Relaxed surfaces of CNiIn4Zr30Bi18 (P31m)

Miller indices refer to the conventional cell with roughly a = 8.9 Å, c = 18.0 Å. A slab's termination, or an adsorbate's site, needn't be the most stable one. Unless it was free, the lattice is the bulk crystal's, which may come from another functional.

A (10-10) slab (36 Bi, 2 C, 8 In, 2 Ni and 60 Zr atoms), relaxed in r2SCAN:
108
Lattice="8.8543 0 0 0 18.0104 0 0 0 28.8653" pbc="T T F"
Bi 6.268 7.429 7.449
Bi 2.601 10.468 7.428
Bi 6.258 1.538 7.483
Bi 2.609 4.449 7.479
Bi 6.287 13.516 7.463
Bi 2.553 16.6 7.52
Zr 0.033 3.007 8.236
Zr 0.004 5.97 8.232
Zr 0.002 8.972 8.227
Zr 8.845 15.001 8.24
Zr 8.819 0.029 8.296
Zr 3.043 7.49 8.34
Zr 5.887 10.473 8.343
Zr 0.027 12 8.253
Zr 3.03 13.455 8.264
Zr 5.624 4.355 8.526
Zr 3.457 1.482 9.047
Zr 5.382 16.974 8.955
In 4.44 8.988 10.414
In 4.442 11.977 10.402
In 4.418 6.018 10.492
In 4.412 14.801 10.455
Ni 4.453 3.284 10.561
Zr 2.037 4.389 10.582
Zr 6.926 7.509 10.593
Zr 1.968 10.487 10.597
Zr 6.989 13.465 10.599
C 4.416 0.101 10.693
Bi 0.87 1.548 10.72
Zr 6.374 1.489 10.653
Bi 7.787 4.499 10.662
Bi 1.075 7.459 10.659
Bi 7.839 10.492 10.668
Bi 1.148 13.556 10.655
Bi 7.909 16.481 10.692
Zr 2.342 16.815 10.67
Zr 3.468 1.464 12.33
Zr 5.387 16.795 12.387
Zr 5.579 4.427 12.662
Zr 3.242 7.533 12.722
Zr 5.608 10.499 12.676
Zr 3.236 13.473 12.784
Zr 8.833 3.057 13.203
Zr 8.851 6.022 13.195
Zr 0.011 9.005 13.188
Zr 0.017 12.019 13.183
Zr 0.021 14.969 13.19
Zr 8.845 18.004 13.216
Bi 2.705 4.524 13.525
Bi 6.144 7.485 13.534
Bi 6.13 13.526 13.488
Bi 2.705 10.507 13.576
Bi 6.215 1.557 13.703
Bi 2.637 16.473 13.688
Bi 1.788 1.557 15.162
Bi 7.064 16.473 15.177
Bi 7.132 4.524 15.34
Bi 1.716 7.485 15.332
Bi 7.132 10.507 15.289
Bi 1.703 13.526 15.378
Zr 4.418 18.004 15.649
Zr 4.406 3.057 15.662
Zr 4.423 6.022 15.67
Zr 4.438 9.005 15.678
Zr 4.444 12.019 15.682
Zr 4.448 14.969 15.676
Zr 7.669 7.533 16.143
Zr 7.664 13.473 16.081
Zr 1.152 4.427 16.203
Zr 1.181 10.499 16.189
Zr 7.895 1.464 16.535
Zr 0.96 16.795 16.478
Bi 5.297 1.548 18.145
C 8.843 0.101 18.173
Zr 1.947 1.489 18.212
Bi 3.36 4.499 18.204
Bi 5.502 7.459 18.206
Bi 3.411 10.492 18.198
Bi 5.575 13.556 18.21
Bi 3.482 16.481 18.173
Zr 6.769 16.815 18.195
Ni 0.026 3.284 18.304
Zr 6.464 4.389 18.283
Zr 2.499 7.509 18.272
Zr 6.395 10.487 18.269
Zr 2.562 13.465 18.266
In 8.845 6.018 18.373
In 8.839 14.801 18.41
In 0.013 8.988 18.451
In 0.015 11.977 18.463
Zr 7.884 1.482 19.818
Zr 0.955 16.974 19.91
Zr 1.196 4.355 20.339
Zr 7.47 7.49 20.525
Zr 1.46 10.473 20.522
Zr 4.392 0.029 20.57
Zr 4.46 3.007 20.629
Zr 4.431 5.97 20.633
Zr 4.43 8.972 20.638
Zr 4.454 12 20.612
Zr 7.457 13.455 20.601
Zr 4.418 15.001 20.625
Bi 6.98 16.6 21.346
Bi 1.83 1.538 21.383
Bi 7.036 4.449 21.387
Bi 1.841 7.429 21.416
Bi 7.028 10.468 21.437
Bi 1.86 13.516 21.402

A (0001) slab (18 Bi, 1 C, 4 In, 1 Ni and 30 Zr atoms), relaxed in r2SCAN with the first 27 atoms held:
54
Lattice="8.8543 0 0 -4.4271 7.668 0 0 0 31.4919" pbc="T T F"
Zr 4.427 2.556 12.054
Zr 0 5.112 12.054
Ni 0 0 12.25
Zr 6.468 0 13.398
Zr 1.193 2.067 13.398
Zr -3.234 5.601 13.398
Bi 3.389 0 13.508
Bi -1.695 2.935 13.508
Bi 2.732 4.733 13.508
In 0 0 14.983
Zr 4.427 2.556 15.021
Zr 0 5.112 15.021
Zr 2.479 0 16.505
Bi 5.467 0 16.473
Zr -1.24 2.147 16.505
Bi 1.694 2.934 16.473
Bi -2.733 4.734 16.473
Zr 3.188 5.521 16.505
In 0 0 17.995
Zr 4.427 2.556 18.012
Zr 0 5.112 18.012
Bi 3.419 0 19.516
Zr 6.394 0 19.51
Zr 1.23 2.131 19.51
Bi -1.71 2.961 19.516
Bi 2.718 4.707 19.516
Zr -3.197 5.537 19.51
Bi 3.451 0 7.449
Bi -1.725 2.988 7.449
Bi 2.702 4.68 7.449
Zr 6.925 0 8.009
Zr 0.965 1.671 8.009
Zr -3.462 5.997 8.009
Zr 4.427 2.556 8.929
Zr 0 5.112 8.929
C 0 0 9.187
Zr 1.967 0 10.533
Bi 5.256 0 10.546
Zr -0.983 1.703 10.533
Bi 1.799 3.116 10.546
Bi -2.628 4.552 10.546
Zr 3.444 5.965 10.533
Zr 4.427 2.556 21.006
Zr 0 5.112 21.006
In 0 0 21.088
Zr 2.592 0 22.359
Zr -1.296 2.244 22.359
Zr 3.131 5.424 22.359
Bi 5.597 0 22.92
Bi 1.629 2.821 22.92
Bi -2.799 4.847 22.92
Zr 4.427 2.556 23.781
Zr 0 5.112 23.781
In 0 0 24.418

A (10-11) slab (36 Bi, 2 C, 8 In, 2 Ni and 60 Zr atoms), relaxed in r2SCAN with the first 39 atoms held:
108
Lattice="8.8543 0 0 4.4271 19.5748 0 0 0 28.6364" pbc="T T F"
Ni 8.854 19.551 11.711
Bi 2.718 7.82 11.833
Zr 2.041 1.032 12.161
Bi 7.817 1.133 12.204
Zr 7.894 17.261 12.545
Zr 5.657 7.49 12.595
Bi 7.082 13.977 12.675
In 4.427 2.49 12.782
Zr 8.854 9.052 12.798
Zr 4.427 15.569 12.794
Bi 6.097 10.587 13.087
Bi 1.04 3.861 13.365
Zr 6.906 3.891 13.378
Zr 3.159 10.279 13.712
Bi 10.643 16.784 13.901
In 4.427 5.261 13.962
Zr 8.854 11.78 13.959
Zr 4.427 18.368 13.986
Zr 5.62 0.222 14.063
Bi 11.509 13.379 14.081
Zr 1.967 6.655 14.555
Bi 7.846 6.66 14.557
Bi 7.16 19.558 14.905
Zr 8.854 1.523 15.148
In 4.427 8.039 15.144
Zr 8.854 14.568 15.146
Bi 6.216 16.208 15.255
Zr 3.188 3.05 15.354
Zr 5.45 13.182 15.409
Zr 6.962 9.419 15.732
Bi 9.942 9.455 15.747
Bi 6.121 2.711 16.065
Zr 8.854 4.275 16.32
In 4.427 10.669 16.264
Zr 8.854 17.367 16.338
Zr 5.657 5.82 16.516
Zr 12.321 15.56 16.538
Bi 11.587 18.854 16.559
Bi 7.972 12.176 16.906
In 8.807 10.904 7.522
Bi 3.341 9.616 7.553
Zr 6.344 9.361 7.745
Bi 7.244 3.164 7.786
Bi 10.626 19.089 8.157
Zr 4.509 4.396 8.382
Zr 7.62 6.295 8.43
Zr 4.385 17.565 8.393
In 8.65 13.642 8.452
Bi 5.603 12.372 8.591
Bi 1.692 5.862 8.689
Zr 9.823 16.213 8.711
Zr 11.331 12.313 8.814
Bi 2.655 2.118 9.237
Zr 8.79 0.77 9.323
Zr 4.484 7.274 9.341
Zr 9.976 8.857 9.428
Zr 7.929 18.587 9.633
Bi 3.569 15.058 9.727
Zr 6.907 15.483 10.056
Zr 5.609 1.905 10.196
Bi 7.172 8.57 10.339
Zr 8.924 3.53 10.411
Zr 4.416 10.023 10.505
Zr 7.665 11.614 10.625
C 8.875 16.63 10.609
Bi 6.16 5.04 10.733
Zr 10.848 17.933 11.098
Bi 5.312 17.996 11.111
Zr 3.139 4.713 11.273
Bi 10.5 11.318 11.371
Zr 9.841 14.701 11.53
Zr 8.887 6.277 11.59
Zr 4.442 12.774 11.578
Zr 11.196 12.411 17.028
Bi 2.681 5.497 17.28
Zr 5.549 18.434 17.438
Zr 4.44 0.57 17.462
C 4.431 13.61 17.461
Bi 1.666 1.993 17.637
Zr 8.85 7.03 17.554
Zr 3.065 8.564 17.869
Zr 6.41 14.879 18.051
Bi 9.712 14.978 18.068
Bi 6.105 8.332 18.304
Zr 7.695 1.709 18.509
Zr 4.393 3.292 18.58
Zr 8.89 9.764 18.69
Zr 5.51 11.627 18.692
Ni 4.303 16.554 18.78
Bi 7.145 4.69 19.149
Zr 10.903 17.618 19.138
Bi 7.887 17.883 19.293
Zr 3.504 14.148 19.423
Zr 1.228 4.259 19.613
Zr 4.437 6.158 19.651
Zr 8.761 12.549 19.804
Bi 2.633 11.123 19.895
Zr 2.45 1.126 20.225
In 4.322 19.109 20.393
Bi 5.551 1.004 20.47
Bi 1.683 7.273 20.522
Zr 7.576 7.281 20.631
Zr 4.509 8.878 20.717
Zr 5.68 16.574 20.72
Zr 8.588 15.343 20.767
Bi 6.113 13.679 20.994
Bi 7.159 10.284 21.195
In 8.836 2.37 21.46

A (10-12) slab (36 Bi, 2 C, 8 In, 2 Ni and 60 Zr atoms), relaxed in r2SCAN with the first 42 atoms held:
108
Lattice="8.8543 0 0 0 23.6552 0 0 0 27.8678" pbc="T T F"
Zr 0 8.091 12.04
Zr 0 0.224 12.055
In 4.427 4.166 12.055
Zr 4.427 12.055 12.058
Zr 4.427 19.944 12.062
Ni 0 16.178 12.212
Zr 7.894 13.744 12.324
Bi 2.655 9.58 12.633
Zr 5.657 1.64 12.703
Bi 1.694 21.295 12.716
Zr 6.962 5.309 13.028
Bi 3.389 17.136 13.028
Zr 6.468 17.052 12.956
Bi 1.088 5.338 13.053
Bi 2.718 1.106 13.338
Zr 7.615 20.81 13.336
Bi 1.789 12.885 13.477
Zr 5.45 8.997 13.842
In 4.427 6.343 13.909
Zr 0 2.519 14.01
Zr 0 10.398 14.004
Zr 4.427 14.371 14.031
In 0 18.259 13.984
Zr 4.427 22.222 14.001
Zr 1.193 15.712 14.53
Bi 6.216 11.931 14.597
Zr 3.159 3.885 14.699
Bi 7.145 23.629 14.668
Bi 5.467 19.393 14.949
Bi 7.972 7.59 14.97
Zr 2.479 19.418 14.97
Zr 2.382 7.848 15.19
Bi 6.097 3.463 15.254
Bi 7.16 15.233 15.263
Zr 1.23 23.087 15.296
Zr 3.467 10.93 15.629
Zr 0 4.777 15.932
In 0 20.552 15.936
Zr 4.427 0.862 15.956
C 4.427 8.802 16.003
Zr 0 12.714 15.977
Zr 4.427 16.63 15.954
Bi 7.203 6.102 7.476
In 8.643 11.196 7.6
Zr 8.693 3.593 8.395
Zr 0.971 13.813 8.381
Zr 4.485 7.22 8.478
Zr 4.279 15.145 8.498
Bi 2.656 4.825 8.653
Bi 1.758 16.752 8.677
Zr 7.545 8.866 8.939
Bi 3.575 12.261 8.889
Bi 0.975 0.65 9.016
Bi 1.622 8.625 9.165
In 4.208 1.892 9.34
Zr 6.948 12.795 9.432
Bi 2.817 20.307 9.396
Zr 6.88 0.986 9.519
Zr 5.766 4.456 9.602
Zr 7.939 15.863 9.944
Zr 0.037 5.878 10.173
Zr 4.446 9.689 10.172
Zr 4.36 17.635 10.168
Zr 0.089 21.567 10.215
C 0.057 13.726 10.323
Bi 7.083 19.008 10.499
Zr 1.035 11.615 10.672
Zr 3.177 23.146 10.753
Bi 6.088 7.243 10.991
Zr 1.983 3.007 11.077
Bi 7.882 3.122 11.231
Zr 3.089 6.712 11.243
Zr 2.016 14.825 11.168
Bi 5.315 14.858 11.172
Bi 6.057 22.447 11.209
Zr 1.165 18.42 11.304
Bi 7.097 10.58 11.462
Zr 5.479 6.607 16.517
Bi 2.766 14.062 16.494
Zr 7.595 17.982 16.606
Bi 1.611 2.287 16.789
Bi 3.532 21.62 16.837
Zr 6.408 9.812 16.854
Bi 0.837 9.951 16.923
Zr 6.473 21.711 16.913
Zr 7.587 1.677 17.215
Zr 5.602 13.401 17.354
Bi 2.645 5.716 17.564
Bi 1.734 17.645 17.676
Zr 4.514 3.226 17.754
Zr 8.783 7.108 17.848
Zr 0.111 15.079 17.769
Zr 4.569 18.865 17.756
Zr 3.515 8.768 18.021
Ni 4.354 11.19 18.107
Zr 1.324 20.53 18.327
Zr 2.442 0.115 18.46
Bi 7.149 4.568 18.507
Zr 2.086 12.213 18.584
Bi 6.16 16.362 18.724
In 8.559 22.897 18.702
Bi 5.398 0.521 18.937
Zr 3.392 15.5 18.943
Bi 8.027 12.702 19.208
Bi 6.124 7.818 19.352
Zr 8.484 9.615 19.555
Zr 5.9 10.771 19.888
In 4.273 13.097 20.349
